Relaxed point defects in NaNdO2 (R-3m)

Each is one defect in a periodic cell, named by the atoms that it adds and removes. Nearby atoms may have rearranged, and its site needn't be the most stable one. Unless it was free, the lattice is the bulk crystal's, which may come from another functional.

One O vacancy (Na16Nd16O31, charge +1, atomic moments summing to 0.3 μB), loosely relaxed in r2SCAN:
63
Lattice="7.1464 -4.126 -5.5567 0 8.2519 -5.5567 7.1464 4.126 5.5567" pbc="T T T"
O 7.149 2.089 -9.546
O 5.383 5.147 -9.547
O 8.914 5.147 -9.547
Na 3.615 2.089 -5.553
Na 10.681 2.088 -5.552
Na 7.147 8.207 -5.551
Na 7.155 1.873 -5.525
Na 5.193 5.251 -5.524
Na 9.103 5.254 -5.525
O 3.588 0.004 -3.992
O 7.149 -0.001 -4.004
O 10.708 0.004 -3.991
O 1.796 3.108 -3.991
O 5.335 3.083 -4.003
O 8.96 3.084 -4.003
O 12.499 3.107 -3.993
O 3.575 6.194 -4.003
O 7.149 6.221 -4
O 10.721 6.194 -4.003
O 5.357 9.273 -3.992
O 8.939 9.273 -3.991
Nd 7.148 -1.978 -2.874
Nd 1.86 7.18 -2.876
Nd 12.436 7.178 -2.877
Nd 7.147 4.128 -2.844
Nd 5.347 1.055 -2.745
Nd 8.95 1.056 -2.743
Nd 3.585 4.106 -2.74
Nd 10.713 4.106 -2.741
Nd 5.386 7.224 -2.742
Nd 8.911 7.224 -2.741
O 5.38 -1.044 -1.571
O 8.917 -1.044 -1.57
O 7.148 2.085 -1.574
O 5.379 5.149 -1.572
O 8.917 5.148 -1.573
O 1.782 5.183 -1.57
O 12.513 5.184 -1.569
O 3.552 8.247 -1.569
O 10.747 8.247 -1.569
O 3.567 2.06 -1.539
O 10.73 2.061 -1.538
O 7.149 8.265 -1.537
Na 3.61 0.04 -0.022
Na 10.687 0.04 -0.019
Na 1.836 3.101 -0.018
Na 5.405 3.12 -0.003
Na 8.892 3.122 -0.003
Na 12.461 3.105 -0.017
Na 7.148 6.14 -0.005
Na 5.379 9.238 -0.02
Na 8.919 9.238 -0.019
O 7.148 4.128 1.553
Nd 3.582 2.069 2.765
Nd 7.148 2.074 2.768
Nd 10.715 2.069 2.765
Nd 5.369 5.156 2.767
Nd 8.927 5.155 2.766
Nd 7.147 8.245 2.765
O 5.351 3.092 3.993
O 8.945 3.092 3.992
O 7.148 6.202 3.993
Na 7.147 4.13 5.538

One Nd vacancy (Na16Nd15O32, charge -3), loosely relaxed in r2SCAN:
63
Lattice="7.1464 -4.126 -5.5567 0 8.2519 -5.5567 7.1464 4.126 5.5567" pbc="T T T"
O 7.146 2.074 -9.558
O 5.373 5.148 -9.556
O 8.92 5.148 -9.554
O 7.146 4.126 -7.097
Na 3.575 2.062 -5.556
Na 1.826 5.095 -5.56
Na 7.148 2.227 -5.444
Na 5.512 5.063 -5.439
Na 8.786 5.069 -5.436
O 7.145 6.425 -4.153
O 5.153 2.978 -4.147
O 9.142 2.973 -4.148
O 3.58 -0.011 -3.973
O 7.148 -0.003 -4.024
O 10.719 -0.017 -3.979
O 1.781 3.103 -3.973
O 12.513 3.103 -3.973
O 3.571 6.189 -4.02
O 10.72 6.186 -4.018
O 5.346 9.287 -3.977
O 8.948 9.284 -3.974
Nd 3.575 -2.065 -2.78
Nd 10.718 -2.062 -2.779
Nd 7.146 -2.031 -2.753
Nd 1.812 1.045 -2.809
Nd 12.479 1.045 -2.807
Nd 5.43 1.137 -2.782
Nd 8.871 1.133 -2.784
Nd 3.696 4.13 -2.777
Nd 10.597 4.124 -2.778
Nd 5.421 7.111 -2.781
Nd 8.87 7.111 -2.782
Nd 1.81 7.202 -2.753
Nd 12.482 7.204 -2.754
Nd 7.149 10.281 -2.807
O 5.347 -1.034 -1.587
O 8.946 -1.038 -1.584
O 1.774 5.147 -1.583
O 12.516 5.148 -1.583
O 3.575 8.264 -1.587
O 10.717 8.262 -1.589
O 3.577 2.062 -1.544
O 10.717 2.061 -1.54
O 7.146 8.249 -1.543
O 7.153 1.822 -1.409
O 5.155 5.278 -1.409
O 9.138 5.275 -1.407
Na 5.492 3.171 -0.115
Na 8.781 3.181 -0.117
Na 7.145 6.012 -0.118
Na 3.641 -0.001 -0.005
Na 7.147 -0.003 -0.005
Na 10.653 0.001 -0.003
Na 1.819 3.145 -0.005
Na 12.471 3.151 -0.003
Na 3.575 6.194 -0.002
Na 5.325 9.222 -0.001
O 7.144 4.123 1.539
Nd 7.147 8.251 2.774
O 5.374 3.1 3.994
O 8.922 3.101 3.994
O 7.146 6.173 3.994
Na 7.147 4.124 5.552

One Nd vacancy (Na16Nd15O32, charge -2, atomic moments summing to 0.8 μB), loosely relaxed in r2SCAN:
63
Lattice="7.1464 -4.126 -5.5567 0 8.2519 -5.5567 7.1464 4.126 5.5567" pbc="T T T"
O 7.146 2.074 -9.558
O 5.372 5.15 -9.553
O 8.921 5.15 -9.549
O 7.148 4.125 -7.097
Na 3.575 2.061 -5.558
Na 1.821 5.102 -5.558
Na 7.148 2.212 -5.453
Na 5.505 5.064 -5.45
Na 8.8 5.072 -5.45
O 5.161 2.977 -4.151
O 9.13 2.976 -4.152
O 7.147 6.413 -4.159
O 3.582 -0.012 -3.977
O 7.148 0.003 -4.01
O 10.714 -0.014 -3.98
O 1.781 3.104 -3.978
O 12.51 3.106 -3.98
O 3.58 6.186 -4.01
O 10.714 6.184 -4.01
O 5.346 9.281 -3.98
O 8.949 9.278 -3.98
Nd 3.575 -2.065 -2.78
Nd 7.144 -2.042 -2.761
Nd 1.807 1.046 -2.8
Nd 12.485 1.049 -2.797
Nd 5.405 1.111 -2.787
Nd 8.891 1.108 -2.785
Nd 3.663 4.124 -2.782
Nd 10.63 4.124 -2.775
Nd 5.405 7.141 -2.779
Nd 8.889 7.14 -2.774
Nd 1.802 7.201 -2.763
Nd 12.49 7.205 -2.763
Nd 7.149 10.286 -2.797
O 5.345 -1.026 -1.581
O 8.946 -1.03 -1.581
O 1.78 5.145 -1.58
O 12.514 5.147 -1.582
O 3.58 8.26 -1.584
O 10.714 8.262 -1.584
O 3.58 2.065 -1.548
O 10.711 2.064 -1.547
O 7.146 8.243 -1.549
O 7.149 1.837 -1.404
O 5.165 5.275 -1.408
O 9.132 5.274 -1.409
Na 5.48 3.169 -0.105
Na 8.789 3.18 -0.111
Na 7.147 6.018 -0.112
Na 3.628 0 -0.003
Na 7.147 -0.002 -0.004
Na 10.665 -0.001 -0.002
Na 1.814 3.139 -0.003
Na 12.477 3.145 -0.003
Na 3.575 6.193 -0.002
Na 5.329 9.231 -0.002
O 7.143 4.122 1.541
Nd 3.572 2.063 2.778
Nd 7.146 8.251 2.775
O 5.373 3.1 3.988
O 8.923 3.1 3.99
O 7.147 6.175 3.994
Na 7.147 4.125 5.553

One interstitial O atom (Na16Nd16O33, charge -2), loosely relaxed in r2SCAN:
65
Lattice="7.1464 -4.126 -5.5567 0 8.2519 -5.5567 7.1464 4.126 5.5567" pbc="T T T"
O 8.927 5.154 -9.602
O 7.126 2.069 -9.524
O 5.355 5.133 -9.525
Nd 5.351 3.087 -8.267
O 7.154 4.129 -7.11
O 12.507 7.218 -6.906
Na 9.02 5.208 -5.621
Na 12.506 5.286 -5.552
Na 10.833 8.184 -5.551
Na 8.874 -0.809 -5.48
Na 7.187 2.035 -5.534
Na 10.491 2.007 -5.482
Na 5.357 5.205 -5.536
Na 3.736 8.091 -5.479
Na 6.984 8.082 -5.48
Na 14.179 8.185 -5.548
O 5.353 3.09 -4.072
O 3.57 -0.007 -3.974
O 7.144 -0.003 -3.966
O 10.324 0.23 -3.985
O 1.778 3.096 -3.972
O 8.928 3.097 -3.972
O 12.501 3.096 -4.05
O 3.57 6.186 -3.968
O 7.146 6.181 -3.972
O 10.729 6.195 -3.968
O 5.361 8.825 -3.983
O 8.935 9.277 -4.048
Nd 7.174 -2.063 -2.803
Nd 5.353 1.012 -2.85
Nd 3.554 4.129 -2.85
Nd 7.154 4.128 -2.849
Nd 10.733 4.095 -2.802
Nd 1.804 7.245 -2.803
Nd 8.911 7.245 -2.802
Nd 1.796 1.036 -2.514
Nd 8.918 1.042 -2.505
Nd 5.359 7.202 -2.505
O 5.355 -1.058 -1.574
O 3.665 2.115 -1.581
O 7.04 2.116 -1.578
O 5.355 5.037 -1.578
O 1.76 5.165 -1.577
O 8.946 5.164 -1.577
O 8.929 -1.092 -1.519
O 10.772 2.094 -1.516
O 12.503 5.139 -1.542
O 3.519 8.278 -1.517
O 7.199 8.279 -1.516
O 10.702 8.26 -1.545
Na 5.352 3.088 -0.419
Na 12.509 2.974 -0.057
Na 8.833 9.343 -0.058
Na 10.67 6.161 0.021
Na 8.988 3.312 0.073
Na 7.362 6.127 0.072
O 5.354 3.091 1.598
O 7.534 4.35 1.567
Nd 3.657 2.11 2.607
Nd 7.058 2.109 2.602
Nd 5.357 5.057 2.601
Nd 10.682 2.063 2.754
Nd 7.122 8.219 2.754
O 8.933 3.035 4.039
O 7.095 6.218 4.039

One interstitial O atom (Na16Nd16O33, charge -1, atomic moments summing to 0.9 μB), loosely relaxed in r2SCAN:
65
Lattice="7.1464 -4.126 -5.5567 0 8.2519 -5.5567 7.1464 4.126 5.5567" pbc="T T T"
O 8.946 5.154 -9.567
O 7.14 2.074 -9.528
O 5.354 5.139 -9.526
Nd 5.356 3.094 -8.279
Nd 7.166 6.181 -8.344
O 7.157 4.128 -7.103
Na 5.355 5.199 -5.554
Na 9.032 5.214 -5.615
Na 12.51 5.257 -5.57
Na 8.857 -0.901 -5.502
Na 10.606 1.947 -5.475
Na 7.19 2.04 -5.55
Na 3.704 8.131 -5.487
Na 7.018 8.124 -5.489
Na 10.779 8.156 -5.531
Na 14.241 8.154 -5.532
O 5.356 3.085 -4.071
O 3.571 -0.016 -3.989
O 7.153 -0.009 -3.982
O 10.375 0.1 -3.966
O 1.771 3.065 -3.979
O 8.94 3.06 -3.978
O 12.505 3.074 -3.987
O 3.58 6.198 -3.976
O 7.139 6.196 -3.986
O 10.718 6.202 -3.969
O 5.367 8.985 -3.977
O 8.915 9.28 -4.015
Nd 5.352 1.001 -2.868
Nd 3.558 4.128 -2.863
Nd 7.154 4.133 -2.871
Nd 10.714 4.127 -2.801
Nd 1.81 7.238 -2.769
Nd 8.901 7.248 -2.767
Nd 10.685 10.308 -2.786
Nd 12.507 1.046 -2.729
Nd 1.816 1.033 -2.581
Nd 8.89 1.043 -2.569
Nd 5.361 7.201 -2.586
O 5.355 -1.044 -1.57
O 3.653 2.089 -1.589
O 7.073 2.087 -1.59
O 5.359 5.053 -1.597
O 1.788 5.151 -1.57
O 8.922 5.152 -1.576
O 8.945 -1.086 -1.524
O 10.725 2.1 -1.504
O 12.504 5.137 -1.55
O 3.549 8.282 -1.527
O 7.167 8.296 -1.532
O 10.704 8.255 -1.542
O 5.366 11.324 -1.382
Na 5.376 3.022 -0.472
Na 8.82 9.348 -0.059
Na 12.505 3.047 -0.01
Na 10.67 6.166 0.006
Na 9.005 3.235 0.06
Na 7.262 6.062 0.083
O 5.26 3.41 1.504
O 7.477 4.215 1.592
Nd 7.054 2.124 2.621
Nd 3.644 2.102 2.655
Nd 7.148 8.251 2.756
O 8.913 3.037 4.031
O 7.14 6.227 4.054

One interstitial Na atom (Na17Nd16O32, charge +1), relaxed in r2SCAN:
65
Lattice="7.1464 -4.126 -5.5567 0 8.2519 -5.5567 7.1464 4.126 5.5567" pbc="T T T"
O 7.163 2.071 -9.566
O 5.376 5.165 -9.566
O 9.024 5.206 -9.466
Nd 8.931 3.094 -8.322
Nd 7.148 6.182 -8.324
Nd 10.719 6.186 -7.922
O 7.144 4.123 -7.112
Na 8.509 -0.781 -5.61
Na 7.106 2.101 -5.575
Na 10.72 2.076 -5.563
Na 5.374 5.102 -5.578
Na 3.571 7.747 -5.619
Na 7.156 8.245 -5.564
Na 8.841 5.103 -5.495
O 3.573 -0.003 -4.029
O 7.141 0.002 -3.989
O 1.783 3.096 -4.032
O 5.362 3.095 -4.031
O 8.933 3.075 -4.008
O 12.507 3.075 -4.009
O 3.574 6.182 -3.991
O 7.13 6.196 -4.009
O 10.72 6.187 -4.02
O 8.917 9.292 -4.009
O 10.719 -0.108 -3.91
O 5.269 9.333 -3.908
Nd 5.363 1.03 -2.802
Nd 8.937 1.033 -2.766
Nd 12.502 1.034 -2.766
Nd 3.572 4.129 -2.804
Nd 7.152 4.129 -2.832
Nd 10.721 4.13 -2.797
Nd 5.362 7.221 -2.765
Nd 8.938 7.216 -2.798
Nd 12.502 7.215 -2.798
Nd 7.145 10.308 -2.765
O 3.573 2.064 -1.664
O 5.339 -1.042 -1.564
O 7.143 2.086 -1.561
O 10.719 2.065 -1.555
O 1.768 5.141 -1.561
O 5.378 5.14 -1.561
O 8.927 5.153 -1.584
O 12.512 5.153 -1.582
O 7.15 8.248 -1.555
O 10.72 8.257 -1.584
O 8.869 -0.996 -1.46
O 3.574 8.178 -1.458
Na 5.787 3.344 -0.053
Na 8.986 3.111 -0.019
Na 12.455 3.11 -0.018
Na 7.188 6.226 -0.02
Na 10.719 6.188 -0.023
Na 8.919 9.227 -0.021
Na 7.133 12.369 -0.008
Na 10.719 0.107 0.061
Na 5.451 9.228 0.061
Na 3.574 2.053 0.431
O 7.152 4.128 1.568
Nd 10.72 2.053 2.723
Nd 7.141 8.255 2.726
Nd 8.93 5.158 2.754
O 8.955 3.086 3.993
O 7.149 6.213 3.995
O 5.422 3.131 4.096

One interstitial Nd atom (Na16Nd17O32, charge +3), loosely relaxed in r2SCAN:
65
Lattice="7.1464 -4.126 -5.5567 0 8.2519 -5.5567 7.1464 4.126 5.5567" pbc="T T T"
O 7.201 2.071 -9.58
O 5.396 5.201 -9.581
O 9.065 5.234 -9.393
Nd 8.932 3.065 -8.276
Nd 7.12 6.2 -8.275
Nd 10.719 6.189 -7.416
O 7.125 4.112 -7.122
Na 8.227 -0.625 -5.703
Na 3.573 7.429 -5.705
Na 7.034 2.149 -5.613
Na 5.381 5.017 -5.612
Na 10.72 2.08 -5.549
Na 8.688 5.013 -5.46
Na 7.162 8.242 -5.549
Na 14.276 8.24 -5.55
O 10.719 6.186 -4.174
O 3.574 0.005 -4.067
O 1.793 3.09 -4.066
O 5.355 3.09 -4.066
O 8.913 3.04 -4.024
O 12.525 3.04 -4.023
O 7.092 6.198 -4.023
O 8.896 9.326 -4.023
O 7.14 0.003 -3.948
O 3.573 6.179 -3.948
O 10.719 -0.163 -3.835
O 5.227 9.36 -3.837
Nd 5.367 1.026 -2.867
Nd 3.574 4.134 -2.866
Nd 7.152 4.128 -2.878
Nd 10.719 4.135 -2.87
Nd 8.944 7.215 -2.871
Nd 12.495 7.216 -2.872
Nd 8.91 1.048 -2.72
Nd 12.529 1.047 -2.719
Nd 5.361 7.19 -2.72
Nd 7.173 10.327 -2.718
O 5.327 -1.025 -1.577
O 3.573 2.063 -1.642
O 7.124 2.086 -1.577
O 10.72 2.087 -1.565
O 1.777 5.125 -1.576
O 5.371 5.125 -1.575
O 8.933 5.157 -1.645
O 12.507 5.157 -1.647
O 7.168 8.238 -1.566
O 10.72 8.253 -1.644
O 8.822 -0.968 -1.374
O 3.574 8.125 -1.374
Na 9.062 3.147 -0.055
Na 12.378 3.148 -0.056
Na 6.065 3.499 -0.146
Na 10.72 6.189 -0.074
Na 7.258 6.273 -0.056
Na 8.913 9.143 -0.056
Na 10.718 0.284 0.094
Na 5.603 9.137 0.095
Nd 3.572 2.057 0.581
O 7.153 4.13 1.608
Nd 10.719 2.056 2.677
Nd 8.926 5.152 2.69
Nd 7.142 8.253 2.678
O 8.966 3.102 3.98
O 7.17 6.212 3.979
O 5.469 3.157 4.183

One interstitial Nd atom (Na16Nd17O32, charge +2, atomic moments summing to 0.5 μB), loosely relaxed in r2SCAN:
65
Lattice="7.1464 -4.126 -5.5567 0 8.2519 -5.5567 7.1464 4.126 5.5567" pbc="T T T"
O 7.19 2.079 -9.594
O 5.395 5.185 -9.594
O 9.106 5.247 -9.284
Nd 8.932 3.069 -8.279
Nd 7.128 6.197 -8.282
Nd 10.72 6.186 -7.496
O 7.115 4.107 -7.11
Na 8.193 -0.609 -5.715
Na 3.574 7.405 -5.713
Na 7.036 2.143 -5.61
Na 10.72 2.086 -5.561
Na 5.376 5.021 -5.61
Na 7.168 8.241 -5.562
Na 14.272 8.241 -5.562
Na 8.717 5.032 -5.483
O 3.574 0 -4.064
O 1.788 3.094 -4.066
O 5.358 3.092 -4.064
O 10.718 6.187 -4.129
O 8.926 3.049 -4.039
O 12.514 3.048 -4.039
O 7.103 6.205 -4.037
O 8.897 9.312 -4.036
O 7.132 0.006 -3.949
O 3.573 6.173 -3.949
O 10.722 -0.197 -3.729
O 5.185 9.376 -3.723
Nd 7.154 4.128 -2.894
Nd 10.721 4.13 -2.864
Nd 8.939 7.216 -2.864
Nd 12.501 7.215 -2.865
Nd 5.371 1.026 -2.839
Nd 3.573 4.136 -2.845
Nd 8.915 1.042 -2.728
Nd 12.524 1.043 -2.726
Nd 5.36 7.196 -2.722
Nd 7.164 10.322 -2.723
O 3.57 2.06 -1.699
O 5.327 -1.058 -1.587
O 7.157 2.105 -1.587
O 10.719 2.098 -1.552
O 1.751 5.138 -1.585
O 5.396 5.138 -1.584
O 8.929 5.154 -1.639
O 12.51 5.155 -1.638
O 7.178 8.232 -1.552
O 10.72 8.256 -1.639
O 8.809 -0.962 -1.367
O 3.573 8.108 -1.362
Na 6.1 3.515 -0.157
Na 9.06 3.147 -0.054
Na 12.381 3.149 -0.053
Na 10.719 6.187 -0.061
Na 7.256 6.269 -0.054
Na 8.918 9.147 -0.054
Na 10.719 0.249 0.073
Na 5.575 9.157 0.075
Nd 3.572 2.065 0.49
O 7.159 4.131 1.609
Nd 10.72 2.054 2.663
Nd 8.922 5.153 2.711
Nd 7.138 8.255 2.663
O 8.967 3.071 3.97
O 7.139 6.231 3.969
O 5.483 3.165 4.191

O in place of one Na atom (Na15Nd16O33, charge +1, atomic moments summing to 1.7 μB), loosely relaxed in r2SCAN:
64
Lattice="7.1464 -4.126 -5.5567 0 8.2519 -5.5567 7.1464 4.126 5.5567" pbc="T T T"
O 6.4 4.567 -10.324
O 7.137 1.926 -9.583
O 9.057 5.239 -9.575
O 7.147 4.132 -7.208
Na 5.387 -0.845 -5.611
Na 7.2 2.076 -5.581
Na 8.95 5.109 -5.582
Na 1.818 5.153 -5.58
Na 5.372 5.157 -5.588
Na 10.576 8.149 -5.608
Na 3.615 8.234 -5.567
O 3.574 0.011 -3.989
O 7.164 -0.015 -4.028
O 10.776 0.026 -3.972
O 12.515 3.04 -3.976
O 1.816 3.051 -3.997
O 5.378 3.087 -4.013
O 8.942 3.095 -4.03
O 3.59 6.186 -4.028
O 7.166 6.186 -4.011
O 10.744 6.19 -4.026
O 5.416 9.284 -3.999
O 8.934 9.283 -3.993
Nd 1.802 7.214 -2.857
Nd 7.215 -2.035 -2.78
Nd 5.386 1.042 -2.781
Nd 8.95 1.052 -2.812
Nd 3.597 4.118 -2.79
Nd 7.156 4.125 -2.792
Nd 10.72 4.109 -2.813
Nd 5.385 7.212 -2.783
Nd 8.941 7.205 -2.78
Nd 12.523 7.151 -2.773
Nd 1.805 1.02 -2.711
Nd 12.521 1.032 -2.679
Nd 7.172 10.307 -2.725
O 5.398 -1.073 -1.621
O 8.922 -1.051 -1.602
O 7.172 2.061 -1.573
O 8.953 5.146 -1.575
O 1.796 5.194 -1.616
O 5.377 5.151 -1.568
O 12.52 5.182 -1.597
O 3.548 8.229 -1.614
O 10.781 8.251 -1.621
O 3.604 2.058 -1.549
O 10.709 2.074 -1.548
O 7.17 8.239 -1.549
Na 7.158 0.039 0.013
Na 1.793 3.111 -0.021
Na 5.393 3.125 0.007
Na 8.951 3.095 -0.006
Na 7.15 6.146 0.012
Na 3.619 6.166 -0.008
Na 10.685 6.167 0.02
Na 5.353 9.289 -0.024
O 12.405 1.069 1.318
O 7.151 4.129 1.655
Nd 3.625 2.053 2.728
Nd 7.18 8.223 2.724
Nd 10.691 2.088 2.788
O 5.25 3.011 4.007
O 9.049 3.029 3.965
O 7.17 6.346 4.003

O in place of one Na atom (Na15Nd16O33, charge -1), loosely relaxed in r2SCAN:
64
Lattice="7.1464 -4.126 -5.5567 0 8.2519 -5.5567 7.1464 4.126 5.5567" pbc="T T T"
O 6.338 4.589 -10.108
Nd 3.532 6.222 -8.253
O 7.153 4.134 -7.181
Na 3.588 2.075 -5.583
Na 7.185 2.111 -5.623
Na 5.416 5.139 -5.612
Na 8.913 5.114 -5.631
O 7.16 0.006 -4.059
O 10.73 6.185 -4.053
O 3.578 0.006 -3.988
O 10.753 0.014 -3.99
O 1.827 3.061 -3.997
O 5.391 3.091 -4.011
O 8.936 3.096 -4.034
O 12.517 3.062 -3.989
O 0.05 6.026 -4.013
O 3.615 6.175 -4.045
O 7.165 6.17 -4.021
O 1.958 9.328 -4.016
O 5.412 9.269 -3.998
O 8.937 9.285 -3.984
Nd 1.765 7.234 -2.964
Nd 7.189 -2.097 -2.932
Nd 12.563 7.211 -2.915
Nd 5.376 1.017 -2.796
Nd 8.958 1.028 -2.821
Nd 0.026 4.122 -2.766
Nd 3.588 4.127 -2.796
Nd 7.167 4.124 -2.781
Nd 10.739 4.111 -2.826
Nd 5.377 7.216 -2.79
Nd 8.949 7.217 -2.8
Nd 3.598 10.304 -2.766
Nd 1.783 1.026 -2.698
Nd 12.542 1.015 -2.666
Nd 7.15 10.326 -2.698
O 5.412 -1.045 -1.596
O 8.905 -1.041 -1.615
O 3.613 2.067 -1.552
O 7.167 2.056 -1.578
O 10.711 2.072 -1.552
O 5.386 5.146 -1.566
O 8.958 5.149 -1.579
O 1.832 5.191 -1.595
O 12.504 5.19 -1.612
O 3.571 8.204 -1.598
O 10.753 8.223 -1.598
O 7.17 8.224 -1.547
Na 3.581 0.046 0.005
Na 7.147 -0.021 -0.029
Na 10.692 -0.011 -0.028
Na 1.821 3.037 -0.012
Na 5.376 3.095 0.031
Na 8.957 3.081 0.026
Na 12.502 3.156 -0.038
Na 3.579 6.191 -0.036
Na 7.152 6.18 0.03
Na 8.901 9.248 0.006
Na 5.434 9.32 -0.003
O 12.263 1.179 1.469
O 7.163 4.12 1.61
O 5.322 3.042 3.958
O 9.004 3.056 3.998
O 7.178 6.256 3.956

O in place of one Na atom (Na15Nd16O33, charge -3), relaxed in r2SCAN:
64
Lattice="7.1464 -4.126 -5.5567 0 8.2519 -5.5567 7.1464 4.126 5.5567" pbc="T T T"
O 7.145 4.126 -9.855
Nd 7.149 0.001 -8.085
Nd 3.576 6.194 -8.086
Nd 10.718 6.191 -8.09
O 7.15 4.131 -7.142
Na 3.648 2.107 -5.651
Na 10.647 2.107 -5.652
Na 7.156 2.232 -5.663
Na 5.507 5.078 -5.663
Na 8.793 5.081 -5.666
Na 7.147 8.166 -5.651
O 7.15 0.055 -4.14
O 3.616 6.17 -4.138
O 10.681 6.17 -4.14
O 3.545 0.035 -3.959
O 10.75 0.034 -3.96
O 1.801 3.055 -3.958
O 5.396 3.116 -4.034
O 8.904 3.116 -4.032
O 12.497 3.056 -3.96
O 7.15 6.153 -4.033
O 5.4 9.295 -3.961
O 8.896 9.295 -3.958
Nd 7.151 -2.192 -3.2
Nd 1.673 7.295 -3.197
Nd 12.622 7.291 -3.194
Nd 5.378 1.011 -2.85
Nd 3.564 4.152 -2.852
Nd 10.736 4.154 -2.851
Nd 8.921 1.01 -2.844
Nd 5.337 7.223 -2.846
Nd 8.962 7.223 -2.848
Nd 1.77 1.023 -2.661
Nd 12.528 1.022 -2.671
Nd 7.148 4.129 -2.745
Nd 7.147 10.338 -2.673
O 5.439 -0.989 -1.589
O 8.864 -0.988 -1.584
O 3.638 2.103 -1.566
O 7.148 2.065 -1.577
O 10.663 2.102 -1.568
O 1.861 5.207 -1.591
O 5.36 5.161 -1.579
O 8.938 5.161 -1.577
O 12.439 5.208 -1.59
O 3.574 8.172 -1.588
O 7.15 8.186 -1.566
O 10.727 8.172 -1.588
Na 3.698 0.23 0.033
Na 10.606 0.225 0.034
Na 2.045 3.094 0.034
Na 12.26 3.081 0.03
Na 5.502 9.08 0.033
Na 8.796 9.087 0.03
Na 5.354 3.094 0.066
Na 8.951 3.1 0.072
Na 7.157 6.202 0.074
O 2.199 1.275 1.487
O 12.096 1.276 1.493
O 7.15 9.84 1.498
O 7.151 4.129 1.593
O 5.37 3.101 4.01
O 8.924 3.099 4.014
O 7.146 6.178 4.016

O in place of one Na atom (Na15Nd16O33, charge -2, atomic moments summing to 0.9 μB), loosely relaxed in r2SCAN:
64
Lattice="7.1464 -4.126 -5.5567 0 8.2519 -5.5567 7.1464 4.126 5.5567" pbc="T T T"
O 6.966 4.4 -9.99
Nd 7.154 0.007 -8.192
Nd 3.549 6.202 -8.175
Nd 10.737 6.191 -8.186
O 7.158 4.11 -7.148
Na 7.166 2.188 -5.663
Na 3.65 2.106 -5.635
Na 10.643 2.111 -5.643
Na 5.445 5.065 -5.63
Na 8.862 5.061 -5.634
O 7.152 0.016 -4.082
O 3.591 6.178 -4.094
O 10.706 6.173 -4.098
O 3.559 0.005 -3.97
O 10.74 0.006 -3.978
O 1.799 3.071 -3.977
O 5.38 3.117 -4.023
O 8.924 3.116 -4.024
O 12.508 3.078 -3.978
O 7.148 6.167 -4.022
O 5.405 9.291 -3.973
O 8.912 9.293 -3.972
Nd 1.686 7.287 -3.137
Nd 12.595 7.261 -3.095
Nd 7.155 -2.107 -2.977
Nd 5.369 1.028 -2.84
Nd 8.938 1.026 -2.84
Nd 7.151 4.133 -2.757
Nd 10.748 4.147 -2.813
Nd 3.553 4.155 -2.81
Nd 5.335 7.222 -2.824
Nd 8.958 7.219 -2.83
Nd 1.767 1.025 -2.693
Nd 12.537 1.018 -2.699
Nd 7.151 10.343 -2.677
O 5.417 -1.007 -1.588
O 8.893 -1.003 -1.584
O 3.616 2.085 -1.565
O 7.152 2.06 -1.585
O 10.694 2.081 -1.567
O 1.828 5.238 -1.608
O 5.361 5.16 -1.575
O 8.944 5.161 -1.576
O 12.478 5.218 -1.597
O 3.535 8.177 -1.605
O 7.153 8.205 -1.562
O 10.756 8.182 -1.601
Na 7.151 -0.021 -0.047
Na 3.661 0.136 0.015
Na 10.657 0.117 0.003
Na 1.888 2.994 0.03
Na 12.425 3.007 0.026
Na 5.35 3.09 0.047
Na 8.957 3.089 0.046
Na 7.149 6.209 0.04
Na 5.474 9.17 0.016
Na 8.844 9.153 0.018
O 2.113 1.15 1.515
O 12.182 1.173 1.518
O 7.17 9.995 1.495
O 7.157 4.123 1.587
O 5.352 3.084 3.99
O 8.956 3.089 4.017
O 7.152 6.218 3.971

O in place of one Nd atom (Na16Nd15O33, charge +1, atomic moments summing to 1.7 μB), loosely relaxed in r2SCAN:
64
Lattice="7.1464 -4.126 -5.5567 0 8.2519 -5.5567 7.1464 4.126 5.5567" pbc="T T T"
O 7.133 2.062 -9.564
O 5.346 5.163 -9.538
O 8.935 5.167 -9.547
Nd 7.143 6.156 -8.354
Nd 3.546 6.186 -8.295
O 7.131 4.118 -7.117
Na 5.389 -1.084 -5.552
Na 7.006 2.082 -5.578
Na 12.466 5.093 -5.547
Na 8.816 5.27 -5.522
Na 7.091 8.195 -5.524
Na 10.716 8.257 -5.521
Na 5.552 5.001 -5.402
O 5.113 2.963 -4.23
O 7.158 6.398 -4.173
O 3.586 -0.009 -3.987
O 7.185 0.02 -3.994
O 10.715 0.009 -4.012
O 1.774 3.094 -3.975
O 12.41 3.102 -3.964
O 10.688 6.129 -3.981
O 3.583 6.179 -3.994
O 5.371 9.303 -4.023
O 8.947 9.308 -4.003
O 8.528 3.187 -3.753
Nd 5.314 1.07 -2.941
Nd 9.035 0.864 -2.792
Nd 1.786 1.053 -2.754
Nd 3.631 4.137 -2.775
Nd 5.403 7.13 -2.775
Nd 1.797 7.198 -2.784
Nd 8.878 7.162 -2.79
Nd 12.493 7.205 -2.803
Nd 3.619 10.232 -2.777
Nd 7.15 10.302 -2.772
O 7.607 3.586 -2.748
Nd 10.729 4.166 -2.642
O 7.333 2.524 -1.86
O 5.407 -0.901 -1.6
O 10.673 2.037 -1.566
O 3.644 2.058 -1.576
O 12.488 5.129 -1.569
O 1.758 5.153 -1.558
O 7.142 8.246 -1.568
O 10.68 8.227 -1.581
O 8.929 -1.007 -1.549
O 3.564 8.239 -1.539
O 5.196 5.245 -1.43
O 9.079 5.248 -1.377
Na 7.148 5.957 -0.13
Na 3.662 0.03 -0.01
Na 1.783 3.098 -0.037
Na 8.967 3.232 0.007
Na 5.313 3.267 -0.038
Na 3.714 6.204 -0.038
Na 10.59 6.297 -0.006
Na 8.937 9.241 -0.008
Na 7.172 12.317 -0.01
O 7.151 4.139 1.559
Nd 7.154 8.244 2.727
Nd 5.387 5.164 2.799
O 5.344 3.098 3.991
O 8.931 3.107 4.004
O 7.14 6.195 4.008
